Relaxed structures from a DFT study of an ordered monolayer of the aminosilane C15H35NSi (O-H* + R-SiMe2(NMe2) → O-SiMe2R* + HNMe2, R = undecyl) on hydroxylated α-Al2O3(0001), with 15.3 bridging OH per nm²

They can include metastable forms, forms that only their symmetry keeps from distorting, and reference structures, such as a clean host or a free molecule. Many lattices were held, and may come from another functional. Learned potentials proposed many of the starting structures, and made any amorphous part.

A free molecule (15 C, 35 H, 1 N and 1 Si atoms), relaxed in rev-vdW-DF2:
52
pbc="F F F"
C 1.919 -1.097 -5.078
N 1.129 0.09 -5.364
C 1.724 0.895 -6.419
Si -0.604 0.052 -5.15
C -1.254 1.813 -5.25
C -1.471 -0.994 -6.461
C -0.975 -0.682 -3.454
C -0.345 0.061 -2.268
C -0.671 -0.57 -0.912
C -0.079 0.188 0.276
C -0.424 -0.441 1.627
C 0.151 0.318 2.823
C -0.207 -0.311 4.169
C 0.364 0.443 5.37
C 0.003 -0.192 6.713
C 0.568 0.559 7.918
C 0.199 -0.091 9.252
H 1.995 -1.785 -5.949
H 2.95 -0.812 -4.797
H 1.488 -1.66 -4.238
H 1.147 1.817 -6.578
H 1.786 0.355 -7.39
H 2.754 1.188 -6.144
H -1.194 2.226 -6.269
H -0.703 2.487 -4.576
H -2.316 1.834 -4.954
H -2.564 -1.005 -6.312
H -1.123 -2.04 -6.433
H -1.278 -0.606 -7.474
H -2.077 -0.695 -3.341
H -0.673 -1.746 -3.436
H 0.753 0.106 -2.397
H -0.687 1.113 -2.265
H -1.77 -0.631 -0.796
H -0.306 -1.615 -0.901
H 1.02 0.243 0.167
H -0.441 1.234 0.258
H -0.058 -1.485 1.648
H -1.524 -0.502 1.729
H 1.252 0.375 2.726
H -0.211 1.364 2.8
H -1.308 -0.367 4.263
H 0.154 -1.357 4.189
H 0.002 1.488 5.35
H 1.465 0.5 5.276
H 0.366 -1.238 6.732
H -1.098 -0.251 6.805
H 1.668 0.618 7.825
H 0.203 1.602 7.899
H 0.579 -1.124 9.307
H -0.894 -0.136 9.38
H 0.615 0.465 10.106

A free molecule (15 C, 35 H, 1 N and 1 Si atoms), relaxed in rev-vdW-DF2:
52
pbc="F F F"
C -1.416 -1.197 -6.776
N -0.677 0.007 -6.431
C -1.414 1.212 -6.775
Si 0.433 0.005 -5.082
C 1.506 -1.535 -5.197
C 1.509 1.543 -5.196
C -0.481 0.006 -3.425
C 0.402 0.002 -2.168
C -0.398 0.002 -0.864
C 0.468 -0.003 0.396
C -0.349 -0.004 1.688
C 0.501 -0.007 2.957
C -0.33 -0.007 4.24
C 0.508 -0.009 5.518
C -0.334 -0.005 6.794
C 0.496 -0.007 8.078
C -0.363 -0.002 9.341
H -1.635 -1.218 -7.861
H -2.39 -1.27 -6.245
H -0.831 -2.097 -6.538
H -2.39 1.283 -6.247
H -0.83 2.11 -6.529
H -1.628 1.238 -7.86
H 2.329 -1.476 -4.467
H 1.952 -1.633 -6.199
H 0.946 -2.459 -4.98
H 0.951 2.467 -4.979
H 1.956 1.641 -6.198
H 2.332 1.482 -4.466
H -1.149 0.889 -3.402
H -1.154 -0.874 -3.404
H 1.071 0.883 -2.178
H 1.067 -0.883 -2.18
H -1.067 -0.879 -0.852
H -1.062 0.887 -0.849
H 1.136 0.879 0.386
H 1.131 -0.889 0.382
H -1.017 -0.886 1.694
H -1.014 0.88 1.697
H 1.165 -0.893 2.952
H 1.169 0.875 2.954
H -0.999 -0.889 4.241
H -0.995 0.878 4.242
H 1.171 -0.895 5.519
H 1.177 0.873 5.519
H -0.997 0.88 6.791
H -1.003 -0.887 6.792
H 1.157 -0.893 8.081
H 1.164 0.873 8.079
H 0.253 -0.003 10.253
H -1.01 0.889 9.375
H -1.018 -0.888 9.378

A free molecule (15 C, 35 H, 1 N and 1 Si atoms), relaxed in rev-vdW-DF2:
52
pbc="F F F"
C -2.083 0.11 -6.332
N -0.708 -0.365 -6.321
C -0.181 -0.502 -7.67
Si 0.364 0.071 -5.01
C 1.882 -1.036 -5.09
C 0.922 1.871 -5.121
C -0.556 -0.199 -3.384
C 0.294 0.028 -2.124
C -0.481 -0.198 -0.824
C 0.353 0.039 0.435
C -0.423 -0.197 1.732
C 0.404 0.056 2.992
C -0.375 -0.17 4.287
C 0.449 0.09 5.548
C -0.333 -0.13 6.843
C 0.487 0.135 8.106
C -0.309 -0.087 9.392
H -2.489 0.159 -5.312
H -2.187 1.118 -6.792
H -2.722 -0.58 -6.913
H 0.84 -0.909 -7.651
H -0.158 0.463 -8.223
H -0.807 -1.199 -8.258
H 2.492 -0.849 -5.987
H 2.529 -0.851 -4.217
H 1.6 -2.101 -5.083
H 1.422 2.068 -6.084
H 1.634 2.134 -4.321
H 0.066 2.561 -5.044
H -1.435 0.472 -3.345
H -0.96 -1.229 -3.381
H 0.698 1.058 -2.124
H 1.173 -0.643 -2.135
H -0.877 -1.231 -0.815
H -1.365 0.468 -0.809
H 0.741 1.075 0.427
H 1.241 -0.621 0.416
H -0.803 -1.236 1.746
H -1.317 0.455 1.745
H 1.296 -0.599 2.982
H 0.787 1.094 2.974
H -1.268 0.483 4.294
H -0.757 -1.209 4.308
H 1.341 -0.565 5.544
H 0.832 1.128 5.525
H -0.715 -1.168 6.868
H -1.226 0.523 6.846
H 1.379 -0.518 8.103
H 0.868 1.173 8.079
H 0.3 0.112 10.287
H -1.19 0.573 9.431
H -0.672 -1.126 9.458

A free molecule (15 C, 35 H, 1 N and 1 Si atoms), relaxed in rev-vdW-DF2:
52
pbc="F F F"
C 1.698 1.554 -5.358
N 1.216 0.184 -5.409
C 2.255 -0.774 -5.079
Si -0.49 -0.139 -5.25
C -1.421 0.783 -6.6
C -0.767 -1.987 -5.441
C -1.15 0.442 -3.574
C -0.398 -0.139 -2.369
C -0.902 0.379 -1.02
C -0.15 -0.202 0.177
C -0.643 0.327 1.524
C 0.103 -0.262 2.721
C -0.39 0.269 4.067
C 0.352 -0.324 5.265
C -0.141 0.205 6.611
C 0.597 -0.39 7.81
C 0.091 0.144 9.149
H 2.535 1.704 -6.067
H 0.901 2.261 -5.634
H 2.068 1.837 -4.348
H 2.662 -0.626 -4.054
H 1.875 -1.803 -5.144
H 3.105 -0.685 -5.782
H -2.504 0.591 -6.517
H -1.28 1.873 -6.537
H -1.093 0.457 -7.599
H -1.849 -2.19 -5.494
H -0.367 -2.57 -4.597
H -0.311 -2.371 -6.367
H -2.229 0.201 -3.5
H -1.093 1.547 -3.544
H 0.681 0.091 -2.46
H -0.471 -1.244 -2.376
H -1.98 0.151 -0.923
H -0.82 1.482 -1.005
H 0.93 0.017 0.072
H -0.239 -1.305 0.164
H -0.548 1.429 1.539
H -1.724 0.113 1.626
H 1.184 -0.05 2.618
H 0.006 -1.364 2.706
H -0.289 1.371 4.084
H -1.472 0.06 4.168
H 0.251 -1.426 5.247
H 1.434 -0.115 5.165
H -1.224 -0.001 6.711
H -0.038 1.307 6.631
H 1.678 -0.181 7.711
H 0.495 -1.491 7.787
H 0.636 -0.299 9.997
H -0.979 -0.08 9.285
H 0.21 1.238 9.209

A slab (21 Al, 26 C, 65 H, 36 O and 2 Si atoms), relaxed in rev-vdW-DF2 with the first 15 atoms held:
150
Lattice="2.6948 7.7793 0 -5.3896 6.2234 0 0 0 48" pbc="T T F"
Al -0.897 4.668 1
Al -5.389 6.224 1
Al -1.796 9.335 1
O -0.621 3.009 1.137
O -2.472 5.258 1.137
O 0.401 5.737 1.137
O -4.091 7.293 1.137
O -1.519 7.677 1.137
O 1.121 8.369 1.137
O -3.37 9.925 1.137
O -0.498 10.404 1.137
O -2.417 12.344 1.137
Al 0.899 2.594 2.002
Al -3.592 4.149 2.002
Al 0.001 7.261 2.002
Al -1.795 2.076 2.3
Al 1.797 5.188 2.302
Al -2.695 6.742 2.301
O -0.222 1.628 3.306
O -2.192 3.669 3.293
O 0.615 4.045 3.303
O -3.879 5.597 3.305
O -1.113 6.29 3.299
O 1.404 6.781 3.299
O -3.093 8.337 3.287
O -0.275 8.714 3.294
O -2.014 10.961 3.305
Al -0.001 0.007 4.192
Al -0.9 4.669 4.181
Al -1.792 9.331 4.166
Al 0.894 2.596 4.641
Al 0.01 7.259 4.637
Al -0.901 11.926 4.644
O -0.631 3.241 5.524
O -2.282 5.141 5.493
O 0.238 5.637 5.511
O -4.272 7.181 5.485
O -1.522 7.909 5.471
O 1.31 8.24 5.523
O -3.179 9.81 5.492
O -0.658 10.304 5.505
O -2.435 12.561 5.539
Al -2.691 6.751 6.394
Al -1.773 2.074 6.457
Al -3.58 11.389 6.454
Al -1.8 9.353 6.748
Al -0.923 4.689 6.786
Al 2.679 7.764 6.811
O -0.384 1.549 7.629
O 0.648 4.246 7.604
O -3.809 5.75 7.581
O -1.281 6.279 7.585
H -0.535 6.924 7.571
O -0.246 8.862 7.58
O -2.186 10.879 7.642
H -1.462 11.548 7.649
H 0.377 2.173 7.665
O -2.952 8.244 7.656
O -2 3.59 7.819
O 1.664 6.704 7.948
H 0.868 4.423 8.533
H -3.657 5.97 8.513
H -2.574 7.932 8.498
H -0.093 9.035 8.521
Si -1.931 3.603 9.497
Si 1.676 6.721 9.625
H 0.49 2.872 9.659
H -0.758 5.659 9.766
H -0.724 7.571 9.76
H -1.16 9.761 9.841
H -4.54 6.865 9.925
H -2.426 6.107 9.961
H -0.659 1.643 10.091
H -3.335 10.4 10.065
C -0.46 2.703 10.171
C -1.702 5.317 10.176
H -1.543 11.375 10.185
C 0.205 7.642 10.331
H 0.462 8.692 10.442
C -0.752 10.644 10.353
C 1.608 5.056 10.545
H -4.103 5.273 10.504
C -4.921 5.996 10.484
H 0.596 4.814 10.876
H -0.331 2.95 11.233
H -1.59 5.248 11.27
H -0.002 7.261 11.346
H -3.202 11.456 11.469
H -3.955 8.214 11.927
C -0.68 10.326 11.872
C -5.158 6.421 11.954
H 1.993 8.553 12.07
H 0.115 9.59 12.075
H -1.616 9.802 12.129
H -3.254 4.683 12.311
H -3.038 6.756 12.263
C -3.994 7.262 12.491
H -2.592 13.302 12.587
C -3.168 3.728 12.846
H -1.012 3.511 12.852
C -1.823 3.697 13.58
H -1.588 5.839 13.633
H -1.284 11.519 13.598
H -1.94 8.103 13.932
H -3.037 9.48 13.879
C -4.03 7.57 13.99
H 0.649 4.794 14.144
H 0.392 1.81 14.264
H -1.802 2.836 14.275
C -1.496 4.985 14.331
C -2.876 8.501 14.371
H -3.964 6.626 14.564
C -0.095 5.004 14.939
H 0.166 7.148 14.866
H -2.246 5.161 15.126
H -2.986 12.485 15.486
C 0.242 6.333 15.613
H -0.563 9.231 15.605
H -1.649 10.62 15.574
H 0 4.182 15.675
C -2.646 8.734 15.865
C -1.455 9.664 16.096
C 1.623 6.374 16.265
H -3.554 9.165 16.326
H -0.524 6.549 16.383
H -2.471 7.766 16.372
H 1.795 8.529 16.39
H 1.731 5.501 16.939
H -4.051 6.092 17.008
H -2.899 4.084 17.074
C 1.875 7.653 17.063
H -1.754 2.746 17.165
C -1.115 9.972 17.554
C -2.645 3.179 17.658
C -4.854 6.121 17.768
H 1.072 7.768 17.817
H 0.6 2.053 18.111
H -0.87 9.036 18.093
H -2.003 10.395 18.063
H -2.05 12.977 18.365
H -0.272 4.327 18.603
H -1.53 5.584 18.577
C -4.663 7.337 18.673
C -2.276 3.598 19.08
C -1.191 4.676 19.105
H -3.657 7.353 19.125
H -0.011 1.113 19.493
H -3.179 3.971 19.598
H -1.941 2.713 19.65
H -0.922 4.965 20.133

A slab (21 Al, 26 C, 65 H, 36 O and 2 Si atoms), relaxed in rev-vdW-DF2 with the first 15 atoms held:
150
Lattice="2.6948 7.7793 0 -5.3896 6.2234 0 0 0 48" pbc="T T F"
Al -0.897 4.668 1
Al -5.389 6.224 1
Al -1.796 9.335 1
O -0.621 3.009 1.137
O -2.472 5.258 1.137
O 0.401 5.737 1.137
O -4.091 7.293 1.137
O -1.519 7.677 1.137
O 1.121 8.369 1.137
O -3.37 9.925 1.137
O -0.498 10.404 1.137
O -2.417 12.344 1.137
Al 0.899 2.594 2.002
Al -3.592 4.149 2.002
Al 0.001 7.261 2.002
Al -1.795 2.075 2.299
Al 1.798 5.19 2.3
Al -2.695 6.742 2.301
O -0.217 1.621 3.303
O -2.194 3.669 3.286
O 0.621 4.046 3.293
O -3.88 5.6 3.311
O -1.113 6.292 3.299
O 1.403 6.784 3.298
O -3.088 8.334 3.292
O -0.28 8.711 3.303
O -2.017 10.963 3.304
Al -0.001 0.004 4.205
Al -0.896 4.664 4.164
Al -1.795 9.337 4.178
Al -3.598 4.157 4.645
Al 0.001 7.261 4.64
Al -4.486 8.806 4.633
O -0.619 3.239 5.479
O -2.273 5.149 5.483
O 0.244 5.642 5.504
O -4.269 7.191 5.517
O -1.528 7.898 5.513
O 1.31 8.243 5.522
O -3.177 9.793 5.498
O -0.674 10.3 5.486
O -2.447 12.566 5.541
Al -1.782 2.085 6.407
Al -3.573 11.371 6.421
Al -2.686 6.743 6.45
Al -0.909 4.696 6.745
Al 2.651 7.78 6.844
Al -1.795 9.332 6.778
O -0.38 1.603 7.639
H 0.376 2.233 7.583
O 0.65 4.221 7.566
O -3.83 5.753 7.552
O -1.277 6.221 7.641
O -0.216 8.873 7.573
O -2.202 10.881 7.633
O -2.044 3.579 7.664
H -0.543 6.878 7.665
H -1.456 11.525 7.657
O -2.848 8.242 7.82
O 1.612 6.763 8.003
H -1.652 3.273 8.502
H 0.805 4.434 8.498
H -3.59 5.804 8.489
H -0.065 9.086 8.507
Si -2.85 8.215 9.494
H 0.138 2.635 9.61
Si 1.646 6.704 9.677
H -1.085 9.917 9.82
H -1.365 11.97 9.795
H -0.328 5.04 9.917
H -2.36 5.731 9.865
H 1.22 3.955 10.128
H -4.075 6.195 10.065
C -3.044 6.511 10.219
H -0.52 8.301 10.177
C -4.334 9.105 10.151
H 1.326 9.244 10.178
C -1.352 8.988 10.345
C -2.29 11.976 10.376
C 0.134 5.856 10.492
H -0.658 6.608 10.516
H -2.603 10.941 10.457
C 1.675 8.33 10.67
H -0.018 0.754 11.058
H 0.908 2.623 11.207
H -2.945 6.584 11.312
H -2.065 12.337 11.396
H 1.038 8.162 11.555
H -0.841 3.605 11.927
C -1.395 9.315 11.864
C 0.369 5.396 11.953
H 1.297 4.808 12.058
H -0.461 9.856 12.093
H -2.194 10.044 12.07
H -1.753 5.065 12.261
H -1.423 7.186 12.366
C -0.798 4.558 12.488
H 0.515 6.279 12.603
H -3.73 8.319 12.814
C -1.57 8.152 12.865
H -3.16 6.013 13.627
C -2.935 8.155 13.564
H -0.78 8.203 13.637
H -1.771 2.354 13.892
H -2.856 3.741 13.947
C -0.76 4.254 13.988
H -0.013 0.84 14.109
H -2.991 9.024 14.249
H 0.205 3.785 14.26
C -3.26 6.87 14.32
C -1.92 3.336 14.381
H -0.815 5.202 14.557
H -2.236 12.489 14.836
C -4.669 6.853 14.913
H -2.516 6.702 15.123
H 0.91 7.152 15.431
H -4.77 7.675 15.648
H -0.454 9.01 15.598
H -1.533 10.403 15.627
C -2.32 13.304 15.583
C -2.142 3.112 15.877
C -0.642 9.967 16.118
C 1.682 7.043 16.219
H -1.233 2.676 16.333
H -2.306 4.082 16.383
H 1.502 4.889 16.353
H -4.257 5.306 16.361
H 1.566 7.918 16.888
H -0.737 5.78 16.959
C 1.421 5.769 17.021
H -1.896 7.774 17.088
H -3.037 9.117 17.178
C -0.981 9.662 17.576
C 0.063 5.753 17.722
C -2.15 8.678 17.674
H -3.169 11.879 17.78
H -0.017 3.6 18.079
H -0.094 9.236 18.085
H -1.223 10.597 18.116
H -0.044 6.679 18.314
C -0.136 4.544 18.635
H -3.268 6.269 18.573
H -4.527 7.525 18.59
H -1.139 4.537 19.09
C -3.613 7.175 19.101
C -2.528 8.254 19.092
H 0.604 4.544 19.453
H -1.63 7.878 19.616
H -2.869 9.136 19.663
H -3.894 6.881 20.124

A slab (21 Al, 26 C, 65 H, 36 O and 2 Si atoms), relaxed in rev-vdW-DF2 with the first 15 atoms held:
150
Lattice="2.6948 7.7793 0 -5.3896 6.2234 0 0 0 48" pbc="T T F"
Al -0.897 4.668 1
Al -5.389 6.224 1
Al -1.796 9.335 1
O -0.621 3.009 1.137
O -2.472 5.258 1.137
O 0.401 5.737 1.137
O -4.091 7.293 1.137
O -1.519 7.677 1.137
O 1.121 8.369 1.137
O -3.37 9.925 1.137
O -0.498 10.404 1.137
O -2.417 12.344 1.137
Al 0.899 2.594 2.002
Al -3.592 4.149 2.002
Al 0.001 7.261 2.002
Al -1.795 2.076 2.3
Al 1.797 5.188 2.302
Al -2.695 6.741 2.3
O -0.222 1.626 3.305
O -2.191 3.67 3.293
O 0.614 4.045 3.303
O -3.877 5.597 3.309
O -1.114 6.29 3.299
O 1.405 6.783 3.3
O -3.093 8.334 3.285
O -0.275 8.713 3.295
O -2.013 10.96 3.303
Al 0.001 0.007 4.198
Al -0.899 4.669 4.184
Al -1.793 9.328 4.163
Al 0.891 2.592 4.639
Al 0.008 7.26 4.638
Al -0.898 11.925 4.643
O -0.637 3.235 5.522
O -2.28 5.137 5.504
O 0.232 5.64 5.507
O -4.275 7.185 5.492
O -1.521 7.901 5.478
O 1.308 8.242 5.531
O -3.172 9.805 5.475
O -0.653 10.3 5.503
O -2.439 12.567 5.532
Al -2.691 6.747 6.402
Al -3.576 11.385 6.418
Al -1.775 2.069 6.468
Al -1.796 9.35 6.742
Al -0.923 4.679 6.794
Al 2.666 7.77 6.825
O 0.671 4.244 7.548
H 0.387 2.175 7.645
O -3.819 5.75 7.568
O -1.286 6.252 7.631
H -0.531 6.887 7.634
O -0.256 8.854 7.591
O -2.176 10.893 7.607
H -1.453 11.562 7.624
O -0.381 1.558 7.656
O -2.95 8.246 7.658
O -1.983 3.564 7.844
O 1.634 6.745 7.967
H 0.905 4.311 8.484
H -3.641 5.925 8.505
H -2.575 7.94 8.503
H -0.135 9.062 8.532
Si -1.885 3.541 9.522
H 0.526 2.732 9.636
Si 1.689 6.714 9.639
H -2.159 5.995 9.683
H -3.107 10.429 9.773
H -1.138 9.772 9.949
H -4.455 6.826 9.986
H -0.792 7.379 10.04
C -0.132 3.44 10.146
H 0.281 4.444 10.064
H -3.642 5.115 10.15
C -2.557 5.127 10.214
H 0.412 9.042 10.305
C -0.162 9.962 10.424
C -2.999 11.349 10.35
C 0.023 0.291 10.513
H -0.581 1.198 10.505
H -1.928 11.499 10.452
C 0.033 6.879 10.557
H -0.329 5.903 10.885
H -0.105 3.212 11.217
H -2.313 5.231 11.282
H -3.411 11.193 11.362
H 0.238 7.441 11.484
C -0.428 10.139 11.95
C -5.04 6.195 11.989
H -1.239 10.868 12.097
H -1.915 12.966 12.109
H -3.076 7.098 12.185
H -0.832 9.182 12.336
H -4.4 8.233 12.408
H -1.563 3.761 12.456
C -4.081 7.201 12.639
H 2.103 7.732 12.573
H -1.126 2.084 12.779
C -1.959 2.804 12.835
C -3.985 7.054 14.158
C -2.316 3.036 14.307
H -1.227 4.887 14.418
H -3.653 6.031 14.422
H -3.279 9.084 14.371
H -0.611 11.308 14.383
H -2.005 7.869 14.507
H -5 7.164 14.592
H -0.256 3.467 14.813
C -3.053 8.085 14.796
H 0.287 9.852 14.845
C -1.255 3.923 14.966
C -3.162 8.167 16.319
H -0.542 6.176 16.358
H -2.424 10.195 16.398
C -1.445 4.217 16.452
H -2.472 4.591 16.631
H -4.213 8.388 16.593
H 0.594 4.881 16.749
H -1.192 8.97 16.71
H -2.932 7.18 16.767
C -2.247 9.233 16.92
H -1.352 3.282 17.038
C -0.431 5.248 16.954
H 0.283 7.582 18.262
C -0.554 5.595 18.438
C -2.426 9.444 18.423
H -1.651 11.463 18.423
H -3.477 9.724 18.633
H -1.586 5.935 18.653
H 1.47 6.333 18.66
H -0.442 10.227 18.777
C 0.438 6.673 18.878
H -0.401 4.682 19.046
H -2.251 8.489 18.956
C -1.491 10.518 18.98
H 1.168 9.054 20.178
C 0.331 7.047 20.356
H -3.526 5.022 20.464
C -1.659 10.783 20.475
H -0.701 7.382 20.572
H 2.362 7.806 20.598
H -2.702 11.095 20.675
H -2.34 3.755 20.842
C 1.323 8.135 20.767
C -3.386 4.066 20.996
H 0.492 6.143 20.973
H -1.511 9.839 21.033
H 1.224 8.398 21.831
H -3.525 4.257 22.071

A slab (21 Al, 9 H and 36 O atoms), relaxed in rev-vdW-DF2 with the first 15 atoms held:
66
Lattice="2.6948 7.7793 0 -5.3896 6.2234 0 0 0 48" pbc="T T F"
Al -0.897 4.668 1
Al -5.389 6.224 1
Al -1.796 9.335 1
O -0.621 3.009 1.137
O -2.472 5.258 1.137
O 0.401 5.737 1.137
O -4.091 7.293 1.137
O -1.519 7.677 1.137
O 1.121 8.369 1.137
O -3.37 9.925 1.137
O -0.498 10.404 1.137
O -2.417 12.344 1.137
Al 0.899 2.594 2.002
Al -3.592 4.149 2.002
Al 0.001 7.261 2.002
Al -1.796 2.075 2.3
Al 1.797 5.187 2.3
Al -2.694 6.742 2.3
O -0.218 1.623 3.3
O -2.194 3.669 3.297
O 0.617 4.046 3.298
O -3.874 5.602 3.298
O -1.116 6.29 3.3
O 1.399 6.78 3.297
O -3.092 8.336 3.297
O -0.281 8.713 3.298
O -2.014 10.958 3.3
Al -0.897 4.666 4.18
Al -5.388 6.223 4.18
Al -1.795 9.334 4.18
Al 0.896 2.594 4.64
Al -0.002 7.262 4.64
Al -0.9 11.929 4.64
O -0.624 3.233 5.503
O -2.287 5.147 5.507
O 0.216 5.631 5.506
O -4.275 7.187 5.506
O -1.522 7.901 5.503
O 1.306 8.259 5.507
O -3.185 9.815 5.506
O -0.682 10.299 5.506
O -2.421 12.568 5.503
Al -1.794 2.074 6.434
Al -2.692 6.742 6.434
Al -3.591 11.409 6.435
Al -0.92 4.69 6.779
Al 2.673 7.801 6.778
Al -1.818 9.357 6.778
O 0.627 4.197 7.626
O -3.864 5.752 7.625
O -0.272 8.865 7.626
O -0.414 1.552 7.69
H 0.351 2.175 7.712
O -2.056 3.557 7.673
O -1.314 6.22 7.69
O 1.536 6.67 7.672
H -0.548 6.844 7.713
O -2.955 8.225 7.672
O -2.212 10.888 7.69
H -1.448 11.513 7.713
H -1.657 3.261 8.51
H 0.813 4.434 8.547
H -3.68 5.992 8.546
H 1.929 6.376 8.512
H -2.557 7.929 8.51
H -0.089 9.108 8.546

A slab (28 Al, 26 C, 68 H, 48 O and 2 Si atoms), relaxed in rev-vdW-DF2 with the first 20 atoms held:
172
Lattice="-8.9827 3.1117 0 -2.6948 -7.7793 0 0 0 48" pbc="T T F"
Al -3.592 -3.111 1
Al -8.084 -1.556 1
Al 0.001 0 1
Al -4.49 1.556 1
O -4.269 -7.189 1.137
O -8.76 -5.633 1.137
O -5.887 -5.154 1.137
O -3.316 -4.77 1.137
O -10.379 -3.598 1.137
O -7.807 -3.214 1.137
O -5.167 -2.522 1.137
O -2.294 -2.043 1.137
O -9.658 -0.966 1.137
O -6.785 -0.487 1.137
O -4.214 -0.102 1.137
O -8.705 1.453 1.137
Al -1.796 -5.186 2.002
Al -6.287 -3.63 2.002
Al -2.694 -0.518 2.002
Al -7.185 1.038 2.002
Al -4.49 -5.705 2.298
Al -8.984 -4.149 2.301
Al -5.391 -1.037 2.301
Al -9.878 0.521 2.303
O -2.916 -6.156 3.296
O -7.404 -4.598 3.293
O -4.889 -4.104 3.294
O -2.072 -3.731 3.293
O -9.378 -2.558 3.297
O -6.571 -2.176 3.303
O -3.811 -1.49 3.3
O -1.295 -0.997 3.3
O -8.299 0.067 3.316
O -5.791 0.549 3.295
O -2.975 0.933 3.295
O -7.475 2.483 3.303
Al -2.696 -7.776 4.192
Al -3.586 -3.112 4.167
Al -8.086 -1.562 4.194
Al -4.495 1.554 4.167
Al -6.285 -3.625 4.635
Al -10.777 -2.075 4.635
Al -2.698 -0.513 4.64
Al -7.196 1.031 4.653
O -8.571 -5.74 5.472
O -6.068 -5.261 5.481
O -3.321 -4.537 5.472
O -10.574 -3.712 5.484
O -7.791 -2.99 5.519
O -4.999 -2.616 5.523
O -2.467 -2.133 5.51
O -9.464 -1.085 5.496
O -6.962 -0.608 5.545
O -4.22 0.12 5.496
O -1.392 0.47 5.522
O -8.734 1.671 5.538
Al -4.482 -5.699 6.412
Al -8.988 -4.149 6.404
Al -9.872 0.492 6.446
Al -5.384 -1.026 6.473
Al -7.204 -6.197 6.746
Al -3.611 -3.081 6.746
Al -8.082 -1.55 6.812
Al -0.033 0.009 6.818
O -5.66 -6.683 7.597
O -10.118 -5.139 7.559
O -4.758 -4.209 7.609
H -6.823 -4.063 7.649
O -2.07 -3.56 7.576
O -9.288 -2.664 7.61
O -5.659 0.472 7.625
O -3.091 -6.196 7.662
H -2.313 -5.587 7.657
O -7.602 -4.667 7.655
O -3.998 -1.556 7.672
H -3.268 -0.889 7.67
O -8.51 0.001 7.667
H -7.758 0.64 7.674
O -6.616 -1.967 7.887
O -1.085 -1.043 7.927
H -5.504 -6.442 8.524
H -9.88 -5.042 8.492
H -4.425 -4.485 8.481
H -1.922 -3.32 8.503
H -9.037 -2.933 8.509
H -5.386 0.226 8.525
Si -6.552 -2.082 9.56
Si -1.014 -0.981 9.594
H -6.239 -4.567 9.652
H -8.719 -0.924 9.897
H -4.036 -6.314 10.03
H -1.583 -3.426 10.004
H -4.442 -0.786 9.961
H -7.588 1.412 9.988
H -10.492 -4.591 10.23
H -4.791 -3.675 10.181
H -2.984 -2.356 10.178
C -5.895 -3.719 10.264
H -8.949 -2.651 10.322
H -2.916 0.615 10.266
C -1.906 -2.45 10.41
C -8.244 -1.802 10.354
C -5.454 -0.785 10.391
H -5.858 0.242 10.385
C -1.823 0.538 10.382
C -8.267 2.196 10.356
H -7.889 -5.26 11.019
H -8.073 -1.593 11.425
H -8.374 2.053 11.445
H -5.354 -1.068 11.455
H -1.641 0.47 11.469
H -2.94 -4.386 11.612
C -6.251 -4.017 11.737
C -1.73 -2.629 11.932
C -7.586 -4.758 11.959
H -5.453 -4.662 12.145
H -9.672 0.173 12.143
H -8.403 -4.052 12.201
C -2.708 -3.697 12.448
H -6.224 -3.099 12.357
H -1.886 -1.679 12.476
H -6.529 0.869 12.461
H -3.67 -3.212 12.703
H -3.995 1.235 12.752
H -3.77 -5.986 13.085
C -7.461 -5.811 13.064
H -10.332 -2.023 13.322
C -6.054 1.215 13.396
C -2.251 -4.566 13.621
H -7.497 -1.163 13.626
H -5.037 -0.636 13.838
H -6.783 1.904 13.868
C -3.374 -5.53 14.012
H -7.064 -5.336 13.983
H -1.994 -0.081 14.32
C -5.808 0.01 14.306
H -4.217 -4.948 14.433
H -11.198 -4.172 14.522
H -1.953 -3.944 14.485
C -7.055 -0.83 14.587
H -8.419 -3.29 14.816
C -3.013 -6.662 14.972
H -5.99 -2.673 14.972
H -7.827 -0.201 15.073
C -1.541 0.248 15.277
H -5.37 0.35 15.264
H -2.997 -2.089 15.459
C -6.764 -2.049 15.463
H -9.502 1.485 15.636
H -5.007 -6.906 15.769
C -7.992 -2.908 15.764
H -2.595 -6.256 15.912
H -9.394 -5.328 16.127
C -1.267 -0.982 16.14
H -6.925 -4.73 16.239
H -8.78 -2.274 16.216
C -2.533 -1.795 16.421
H -6.315 -1.708 16.417
H -4.056 -4.14 16.589
C -7.695 -4.081 16.7
H -1.558 -3.694 16.764
H -3.276 -1.147 16.925
C -8.934 -4.91 17.037
H -0.806 -0.672 17.098
C -2.297 -3.044 17.27
H -9.699 -4.291 17.535
C -3.581 -3.83 17.534
H -7.244 -3.693 17.632
H -5.998 2.029 17.707
H -3.392 -4.737 18.129
H -4.314 -3.215 18.082
H -1.835 -2.749 18.23
